Relaxed structures: Ge0.9375Sn0.0625/Si0.71875Ge0.28125 on Si0.75Ge0.25(001)

Each layer is strained to the substrate's lattice, and an alloy is one quasirandom cell.

Bulk Ge0.9375Sn0.0625, strained in its (001) plane (30 Ge and 2 Sn atoms), relaxed in r2SCAN+rVV10:
32
Lattice="7.7584 0 0 0 7.7584 0 0 0 11.7497" pbc="T T T"
Ge 0.002 7.757 0.732
Ge 3.879 0.084 0.821
Ge 3.866 3.802 0.841
Ge 0.02 3.881 0.75
Ge 1.921 0.015 2.23
Ge 5.839 0.014 2.227
Ge 1.922 3.867 2.227
Ge 5.84 3.867 2.225
Ge 5.835 1.942 3.69
Ge 1.922 1.957 3.672
Ge 1.937 5.803 3.653
Ge 5.82 5.818 3.672
Ge 0.013 1.958 5.116
Ge 3.864 1.958 5.114
Ge 0.013 5.797 5.119
Ge 3.864 5.799 5.117
Ge 0.077 0.013 6.503
Ge 3.795 0 6.523
Ge 3.88 3.877 6.611
Ge 7.757 3.859 6.593
Ge 1.921 0.023 8.038
Sn 5.828 0.018 8.058
Ge 1.926 3.862 8.054
Ge 5.833 3.851 8.066
Ge 1.939 1.94 9.547
Ge 5.911 5.727 9.546
Ge 1.861 5.826 9.453
Ge 5.812 2.019 9.641
Ge 0.017 1.954 11.039
Ge 0.028 5.805 11.027
Sn 3.862 5.809 11.035
Ge 3.856 1.958 11.055

A superlattice of the two layers (57 Ge, 37 Si and 2 Sn atoms), relaxed in r2SCAN:
96
Lattice="7.7584 0 0 0 7.7584 0 0 0 34.0854" pbc="T T T"
Ge 0 0.003 0.732
Ge 3.878 0.003 0.727
Ge 3.887 3.876 0.705
Ge 7.749 3.875 0.721
Ge 1.945 3.875 2.143
Ge 1.942 0.002 2.193
Ge 5.812 3.882 2.187
Ge 5.815 7.754 2.192
Ge 5.806 1.941 3.637
Ge 1.952 1.966 3.609
Ge 1.939 5.789 3.615
Ge 5.816 5.816 3.656
Ge 0.015 1.962 5.045
Ge 3.863 1.96 5.096
Ge 0.017 5.794 5.094
Ge 3.858 5.794 5.096
Ge 0.075 0.026 6.466
Ge 3.792 7.757 6.505
Ge 7.757 3.848 6.562
Ge 3.88 3.876 6.599
Ge 1.916 0.028 8.02
Sn 5.83 0.017 8.045
Ge 1.922 3.859 8.039
Ge 5.837 3.845 8.052
Ge 1.862 5.826 9.44
Ge 1.939 1.941 9.541
Ge 5.915 5.721 9.541
Ge 5.81 2.019 9.641
Ge 0.021 1.956 11.041
Ge 0.035 5.802 11.026
Sn 3.861 5.805 11.04
Ge 3.851 1.966 11.064
Ge 0.033 3.882 12.511
Ge 0.004 7.757 12.482
Ge 3.88 0.087 12.578
Ge 3.853 3.804 12.623
Ge 1.918 0.016 13.989
Ge 5.844 0.02 13.985
Ge 1.909 3.865 14.036
Ge 5.852 3.864 13.983
Ge 1.932 5.829 15.447
Ge 5.827 5.82 15.424
Ge 1.905 1.93 15.472
Ge 5.856 1.942 15.46
Ge 3.88 1.96 16.873
Ge 3.886 5.8 16.883
Ge 7.752 5.827 16.913
Ge 0.001 1.933 16.953
Ge 3.88 0.006 18.319
Si 3.882 3.875 18.296
Si 7.757 3.886 18.315
Si 0.001 7.753 18.339
Si 5.84 0.023 19.69
Si 1.943 3.882 19.65
Si 5.817 3.859 19.652
Si 1.919 7.757 19.706
Si 5.822 1.949 21.044
Si 1.937 1.96 21.029
Si 1.939 5.799 21.032
Ge 5.821 5.812 21.047
Si 0.008 1.971 22.392
Si 3.872 1.967 22.388
Si 0.032 5.789 22.413
Si 3.848 5.793 22.404
Ge 0.043 0.004 23.774
Ge 3.838 -0.001 23.768
Si 3.89 3.881 23.768
Si 7.749 3.876 23.774
Si 5.819 3.885 25.12
Si 1.944 0 25.223
Ge 1.94 3.88 25.172
Ge 5.816 7.754 25.171
Si 1.961 1.929 26.56
Ge 5.797 1.982 26.558
Si 1.937 5.829 26.582
Ge 5.822 5.777 26.581
Si 3.848 1.972 27.942
Si 3.853 5.788 27.948
Ge 0.032 1.947 27.965
Si 0.027 5.811 27.969
Ge 3.871 0.003 29.311
Si 0.018 3.901 29.348
Si 3.859 3.877 29.326
Si 0.007 7.736 29.333
Si 5.839 0.02 30.676
Si 1.942 3.882 30.713
Si 5.815 3.859 30.66
Si 1.918 7.755 30.712
Si 5.823 1.94 32.038
Ge 5.818 5.819 32.048
Si 1.934 1.938 32.06
Si 1.938 5.82 32.068
Si 3.885 1.933 33.394
Si 7.751 1.939 33.406
Si 0.017 5.818 33.428
Si 3.86 5.825 33.422
